Relaxed structures from a DFT study of a free-standing (-101) film of 8 cation layers cut from monoclinic (P21/c) ZrO2; with 3 H2O taken up on each face per 35 Å² cell

They can include metastable forms, forms that only their symmetry keeps from distorting, and reference structures, such as a clean host or a free molecule. Many lattices were held, and may come from another functional. Learned potentials proposed many of the starting structures, and made any amorphous part.

A film (12 H, 38 O and 16 Zr atoms), relaxed in r2SCAN+rVV10:
66
Lattice="5.2336 0 0 0 6.7597 0 0 0 33.5" pbc="T T F"
H 1.242 2.962 7.012
H 4.626 3.01 7.743
O 3.704 3.4 7.725
O 0.969 2.482 7.802
H 3.879 4.38 7.829
H 4.506 6.529 7.792
O 4.29 5.843 8.432
H 0.698 5.176 8.713
O 1.628 4.918 8.898
H 4.693 1.506 9.069
Zr 2.255 2.877 9.417
O 3.994 1.434 9.739
O 1.519 0.927 9.854
Zr 2.892 6.181 9.991
O 3.522 4.225 10.517
O 0.911 3.105 10.919
Zr 0.282 1.131 11.531
O 1.273 5.879 11.68
O 3.958 6.419 11.813
Zr 4.977 4.398 11.983
O 4.288 2.455 12.574
O 1.688 1.315 12.953
Zr 2.384 6.11 13.495
O 1.341 4.121 13.655
O 3.894 4.632 13.844
Zr 2.851 2.641 14.023
O 3.55 0.678 14.596
O 0.924 6.303 14.903
Zr 0.236 4.353 15.489
O 1.281 2.363 15.655
O 3.967 2.86 15.851
Zr 5.013 0.865 16.008
O 4.331 5.672 16.608
O 1.713 4.543 16.892
Zr 2.396 2.589 17.491
O 1.35 0.595 17.648
O 3.897 1.092 17.844
Zr 2.852 5.862 18.011
O 3.541 3.911 18.595
O 0.933 2.777 18.903
Zr 0.234 0.814 19.477
O 1.277 5.583 19.656
O 3.957 6.093 19.844
Zr 5.001 4.104 20.004
O 4.304 2.14 20.547
O 1.669 1 20.927
Zr 2.359 5.816 21.517
O 1.34 3.795 21.687
O 3.888 4.336 21.82
Zr 2.898 2.324 21.968
O 3.527 0.349 22.581
O 0.905 5.989 22.984
Zr 0.275 4.033 23.509
O 4.135 2.527 23.645
O 1.378 2.021 23.761
Zr 4.872 0.577 24.083
H 2.076 1.948 24.431
O 4.245 5.296 24.603
H 3.315 5.039 24.789
O 1.671 4.37 25.069
O 3.587 0.974 25.698
H 1.886 3.684 25.709
H 1.262 5.835 25.672
O 1.087 0.055 25.775
H 2.01 0.445 25.756
H 3.86 0.495 26.488

A film (12 H, 38 O and 16 Zr atoms), relaxed in r2SCAN+rVV10:
66
Lattice="5.2336 0 0 0 6.7597 0 0 0 33.6" pbc="T T F"
H 1.236 2.969 7.023
O 3.699 3.406 7.744
O 0.964 2.488 7.812
H 4.621 3.014 7.759
H 4.502 6.532 7.816
H 3.875 4.386 7.851
O 4.284 5.847 8.456
H 0.69 5.182 8.731
O 1.622 4.924 8.91
H 4.682 1.511 9.089
Zr 2.244 2.883 9.429
O 3.983 1.439 9.759
O 1.508 0.934 9.866
Zr 2.881 6.186 10.011
O 3.509 4.23 10.541
O 0.895 3.114 10.928
Zr 0.273 1.139 11.546
O 1.262 5.888 11.695
O 3.948 6.427 11.835
Zr 4.969 4.406 12.003
O 4.291 2.461 12.606
O 1.694 1.328 12.956
Zr 2.376 6.123 13.515
O 1.335 4.137 13.669
O 3.885 4.642 13.868
Zr 2.84 2.652 14.042
O 3.522 0.687 14.641
O 0.893 6.324 14.902
Zr 0.226 4.372 15.506
O 1.266 2.383 15.663
O 3.957 2.874 15.88
Zr 5.009 0.88 16.038
O 4.35 5.683 16.662
O 1.74 4.571 16.874
Zr 2.393 2.61 17.497
O 1.348 0.629 17.651
O 3.888 1.112 17.882
Zr 2.832 5.887 18.033
O 3.484 3.923 18.662
O 0.868 2.816 18.854
Zr 0.222 0.863 19.504
O 1.263 5.636 19.638
O 3.96 6.111 19.876
Zr 5.009 4.123 20.006
O 4.384 2.175 20.671
O 1.766 1.049 20.857
Zr 2.406 5.88 21.488
O 1.398 3.906 21.608
O 3.929 4.369 21.896
Zr 2.844 2.351 22.08
O 3.533 0.382 22.657
O 0.898 6.053 22.916
Zr 0.241 4.004 23.387
O 1.246 2.149 23.515
O 4.033 2.618 23.813
Zr 5.055 0.684 23.995
O 4.293 5.305 24.7
H 2.662 4.543 24.847
O 1.703 4.461 25.078
H 3.327 1.945 25.405
H 1.483 5.388 25.404
H 4.503 5.261 25.639
O 1.069 0.174 25.714
H 2.635 0.615 25.743
O 3.541 1.056 25.745
H 0.685 0.352 26.577

A film (12 H, 38 O and 16 Zr atoms), relaxed in r2SCAN+rVV10:
66
Lattice="5.2336 0 0 0 6.7597 0 0 0 33.4" pbc="T T F"
H 3.812 3.2 6.998
H 1.41 1.66 7.358
O 1.545 2.601 7.513
H 1.771 4.94 7.729
H 5.191 2.998 7.758
O 4.25 3.357 7.843
H 4.658 5.154 8.28
O 4.46 6.091 8.479
O 1.925 4.893 8.675
H 0.054 6.569 8.728
Zr 2.423 2.816 9.437
O 1.329 0.839 9.574
O 3.791 1.375 9.978
Zr 2.824 6.263 10.058
O 3.524 4.247 10.529
O 0.914 3.112 10.759
Zr 0.213 1.153 11.369
O 1.301 5.898 11.55
O 4.006 6.373 11.847
Zr 5.008 4.395 11.944
O 4.383 2.466 12.584
O 1.76 1.335 12.759
Zr 2.391 6.142 13.432
O 1.343 4.157 13.561
O 3.877 4.632 13.798
Zr 2.832 2.648 13.932
O 3.474 0.693 14.585
O 0.857 6.345 14.769
Zr 0.211 4.381 15.403
O 1.266 2.395 15.551
O 3.96 2.879 15.783
Zr 5.004 0.897 15.936
O 4.355 5.696 16.564
O 1.732 4.586 16.769
Zr 2.388 2.626 17.393
O 1.337 0.633 17.55
O 3.878 1.124 17.771
Zr 2.838 5.896 17.929
O 3.503 3.943 18.532
O 0.898 2.822 18.785
Zr 0.219 0.857 19.386
O 1.266 5.625 19.561
O 3.95 6.13 19.763
Zr 4.99 4.145 19.914
O 4.311 2.18 20.476
O 1.675 1.047 20.819
Zr 2.352 5.86 21.425
O 1.33 3.84 21.591
O 3.877 4.379 21.735
Zr 2.888 2.369 21.883
O 3.509 0.393 22.5
O 0.89 6.038 22.884
Zr 0.263 4.082 23.414
O 4.124 2.574 23.561
O 1.366 2.067 23.667
Zr 4.861 0.625 23.995
H 2.064 1.995 24.338
O 4.24 5.343 24.518
H 3.308 5.086 24.697
O 1.667 4.419 24.968
O 3.581 1.018 25.614
H 1.885 3.734 25.608
H 1.257 5.88 25.575
O 1.082 0.101 25.681
H 2.005 0.491 25.667
H 3.855 0.536 26.402
